Relaxed point defects in Cu2GeTeS2 (Imm2)

Each is one defect in a periodic cell, named by the atoms that it adds and removes. Nearby atoms may have rearranged, and its site needn't be the most stable one. Unless it was free, the lattice is the bulk crystal's, which may come from another functional.

Fe in place of one Cu atom (Cu15FeGe8S16Te8, charge +1, atomic moments summing to 3.7 μB), loosely relaxed in r2SCAN:
48
Lattice="7.868 0 -5.5487 -7.868 0 -5.5487 0 11.4679 0" pbc="T T T"
Fe 0 3.569 -11.079
Ge -0.002 11.43 -10.644
Te -0.011 5.756 -9.574
S -0.004 9.508 -9.497
S 0.006 1.911 -9.443
Cu -1.98 2.114 -8.28
Cu 1.985 2.111 -8.28
Cu -1.976 9.339 -8.318
Cu 1.972 9.333 -8.33
Ge -1.997 5.736 -7.823
Ge 1.985 5.733 -7.824
Te -5.896 0.008 -6.822
Te 5.892 0.011 -6.823
S -5.887 3.769 -6.771
S 5.892 3.772 -6.768
Te 1.971 11.449 -6.818
Te -1.975 11.455 -6.816
S -1.974 3.774 -6.724
S 1.969 3.772 -6.725
S -5.896 7.718 -6.731
S -1.968 7.697 -6.732
S 1.965 7.698 -6.736
S 5.896 7.717 -6.728
Cu -0.003 7.867 -5.55
Cu -3.937 3.599 -5.535
Cu -0.003 3.616 -5.54
Cu 3.931 3.604 -5.536
Cu -3.936 7.866 -5.545
Cu 3.926 7.858 -5.546
Ge -3.934 11.465 -5.059
Ge -0.001 11.463 -5.069
Ge 3.931 11.461 -5.058
Te -0.002 5.747 -4.055
S -3.935 1.958 -3.954
S 0.006 1.959 -3.972
S 3.947 1.956 -3.959
Te -3.94 5.739 -4.048
Te 3.928 5.736 -4.045
S -3.932 9.505 -3.958
S -0.001 9.506 -3.961
S 3.933 9.501 -3.958
Cu -1.961 2.112 -2.795
Cu 1.974 2.105 -2.793
Cu -1.966 9.357 -2.774
Cu 1.966 9.357 -2.78
Ge -1.964 5.78 -2.311
Ge 1.959 5.778 -2.31
Cu 0 7.886 -0.013

Fe in place of one Cu atom (Cu15FeGe8S16Te8, charge +3, atomic moments summing to 3.7 μB), relaxed in r2SCAN:
48
Lattice="7.868 0 -5.5487 -7.868 0 -5.5487 0 11.4679 0" pbc="T T T"
Ge -0.013 11.428 -10.638
Te -0.005 5.768 -9.573
S -0.008 1.943 -9.482
S -0.011 9.502 -9.491
Cu -1.979 2.104 -8.292
Cu 1.97 2.098 -8.32
Cu -1.999 9.306 -8.319
Cu 1.97 9.305 -8.326
Ge -1.998 5.705 -7.831
Ge 1.993 5.711 -7.833
Te -5.902 0.004 -6.805
S -5.864 3.778 -6.757
Te 1.95 11.448 -6.82
Te -1.979 11.451 -6.815
Te 5.881 11.46 -6.81
S -1.969 3.749 -6.727
S 1.953 3.747 -6.743
S 5.868 3.784 -6.737
S -5.88 7.714 -6.724
S -1.949 7.681 -6.743
S 1.975 7.686 -6.745
S 5.911 7.712 -6.728
Cu -7.85 7.907 -5.558
Cu -3.904 7.899 -5.55
Cu 0.013 7.9 -5.552
Cu -3.918 3.599 -5.515
Cu -0.007 3.601 -5.545
Cu 3.892 3.601 -5.543
Cu 3.941 7.891 -5.547
Ge -3.934 0.018 -5.06
Ge -0.013 0.022 -5.071
Ge 3.911 0.021 -5.065
Te 0.002 5.744 -4.063
S 0.009 1.974 -3.952
Te -3.922 5.747 -4.044
Te 3.928 5.738 -4.046
S -3.932 9.514 -3.963
S -0.008 9.517 -3.965
S 3.914 9.515 -3.965
S -3.914 1.968 -3.928
S 3.936 1.973 -3.949
Cu -1.946 2.107 -2.75
Cu 1.978 2.099 -2.772
Cu -1.974 9.327 -2.768
Cu 1.95 9.332 -2.767
Ge -1.946 5.78 -2.319
Ge 1.958 5.78 -2.319
Fe 0.004 3.563 -0.024

Fe in place of one Cu atom (Cu15FeGe8S16Te8, charge -1, atomic moments summing to 2.2 μB), loosely relaxed in r2SCAN:
48
Lattice="7.868 0 -5.5487 -7.868 0 -5.5487 0 11.4679 0" pbc="T T T"
Fe -0.005 3.589 -11.025
Ge 0.007 11.406 -10.511
Te -0.021 5.745 -9.669
S -0.002 2.032 -9.458
S -0.001 9.373 -9.483
Cu -1.982 2.148 -8.291
Cu 1.976 2.144 -8.287
Cu -1.957 9.324 -8.292
Cu 1.962 9.332 -8.304
Ge -1.954 5.746 -7.831
Ge 1.924 5.747 -7.85
S -5.903 7.734 -6.779
S 5.898 7.735 -6.788
Te -5.922 11.445 -6.797
Te -1.978 11.466 -6.819
Te 1.97 11.466 -6.817
Te 5.927 11.456 -6.789
S -5.951 3.716 -6.708
S 5.945 3.734 -6.742
S -2 3.775 -6.701
S 1.988 3.787 -6.714
S -1.985 7.705 -6.691
S 1.977 7.702 -6.712
Cu 3.96 7.885 -5.564
Cu -3.975 3.599 -5.519
Cu -0.003 3.639 -5.549
Cu 3.967 3.611 -5.542
Cu 0.001 7.839 -5.537
Cu -3.978 7.879 -5.544
Ge -3.95 0.007 -5.075
Ge 0 0.009 -5.086
Ge 3.954 0.009 -5.074
Te -4.008 5.75 -4.078
Te 4.002 5.753 -4.105
S 0.009 1.966 -3.986
S 3.933 1.97 -3.959
Te -0.001 5.734 -4.008
S -3.942 9.519 -3.963
S 0.008 9.517 -3.983
S 3.953 9.512 -3.972
S -3.924 1.957 -3.945
Cu -1.948 2.087 -2.773
Cu 1.961 2.084 -2.759
Cu -1.961 9.38 -2.815
Cu 1.981 9.367 -2.819
Ge -2.014 5.735 -2.313
Ge 2.028 5.722 -2.3
Cu -0.01 7.853 -0.086

Fe in place of one Cu atom (Cu15FeGe8S16Te8, atomic moments summing to 2.9 μB), loosely relaxed in r2SCAN:
48
Lattice="7.868 0 -5.5487 -7.868 0 -5.5487 0 11.4679 0" pbc="T T T"
Fe 0 3.648 -11.042
Ge 0.002 11.436 -10.574
Te -0.007 5.762 -9.579
S 0.006 1.999 -9.497
S 0 9.45 -9.494
Cu -1.962 2.133 -8.304
Cu 1.968 2.131 -8.303
Cu -1.965 9.333 -8.309
Cu 1.968 9.333 -8.311
Ge -1.98 5.739 -7.816
Ge 1.968 5.739 -7.818
Te -1.972 -0.001 -6.829
S -5.899 3.755 -6.753
S 5.898 3.756 -6.756
Te -5.92 11.463 -6.819
Te 1.969 11.467 -6.829
Te 5.92 11.464 -6.819
S -1.977 3.773 -6.718
S 1.975 3.774 -6.72
S -5.903 7.709 -6.747
S -1.98 7.699 -6.713
S 1.976 7.701 -6.716
S 5.896 7.708 -6.745
Cu -3.947 3.597 -5.535
Cu 0 3.612 -5.543
Cu 3.944 3.602 -5.536
Cu -3.958 7.865 -5.541
Cu -0.004 7.862 -5.549
Cu 3.944 7.863 -5.542
Ge -3.944 -0.001 -5.077
Ge 0 -0.001 -5.081
Ge 3.944 11.466 -5.078
Te -3.952 5.733 -4.051
Te -0.004 5.737 -4.054
Te 3.938 5.735 -4.052
S -3.931 1.952 -3.957
S 0.006 1.956 -3.972
S 3.943 1.952 -3.96
S -3.937 9.512 -3.961
S -0.001 9.51 -3.969
S 3.94 9.51 -3.961
Cu -1.961 2.102 -2.783
Cu 1.97 2.099 -2.782
Cu -1.968 9.352 -2.787
Cu 1.97 9.353 -2.792
Ge -1.976 5.746 -2.305
Ge 1.967 5.745 -2.302
Cu -0.01 7.859 -0.029

Fe in place of one Cu atom (Cu15FeGe8S16Te8, charge +2, atomic moments summing to 4.6 μB), loosely relaxed in r2SCAN:
48
Lattice="7.868 0 -5.5487 -7.868 0 -5.5487 0 11.4679 0" pbc="T T T"
Fe -0.002 3.568 -11.082
Ge -0.012 11.448 -10.651
Te -0.001 5.756 -9.574
S -0.008 9.516 -9.498
S 0.003 1.912 -9.44
Cu -1.985 2.11 -8.28
Cu 1.981 2.106 -8.281
Cu -1.988 9.314 -8.316
Cu 1.966 9.315 -8.323
Ge -1.99 5.711 -7.827
Ge 1.995 5.712 -7.826
Te -5.906 0.011 -6.822
Te 5.881 0.017 -6.821
S -5.885 3.76 -6.774
S 5.889 3.766 -6.772
Te -1.983 11.454 -6.813
Te 1.959 11.451 -6.811
S -1.973 3.761 -6.72
S 1.972 3.76 -6.721
S -5.882 7.72 -6.725
S -1.955 7.688 -6.736
S 1.975 7.691 -6.741
S 5.91 7.717 -6.726
Cu 0.013 7.887 -5.55
Cu -3.933 3.596 -5.538
Cu -0.001 3.611 -5.545
Cu 3.93 3.6 -5.542
Cu -7.852 7.904 -5.549
Cu -3.91 7.892 -5.54
Cu 3.939 7.884 -5.54
Ge -3.943 0.018 -5.069
Ge -0.013 0.015 -5.076
Ge 3.918 0.014 -5.066
Te -3.928 5.736 -4.051
Te 0.004 5.744 -4.055
S -3.943 1.964 -3.951
S 0.002 1.966 -3.967
S 3.945 1.964 -3.955
Te 3.931 5.732 -4.049
S -3.937 9.517 -3.96
S -0.011 9.512 -3.967
S 3.923 9.512 -3.96
Cu -1.967 2.11 -2.801
Cu 1.971 2.101 -2.799
Cu -1.975 9.339 -2.762
Cu 1.95 9.335 -2.773
Ge -1.956 5.768 -2.309
Ge 1.964 5.766 -2.305
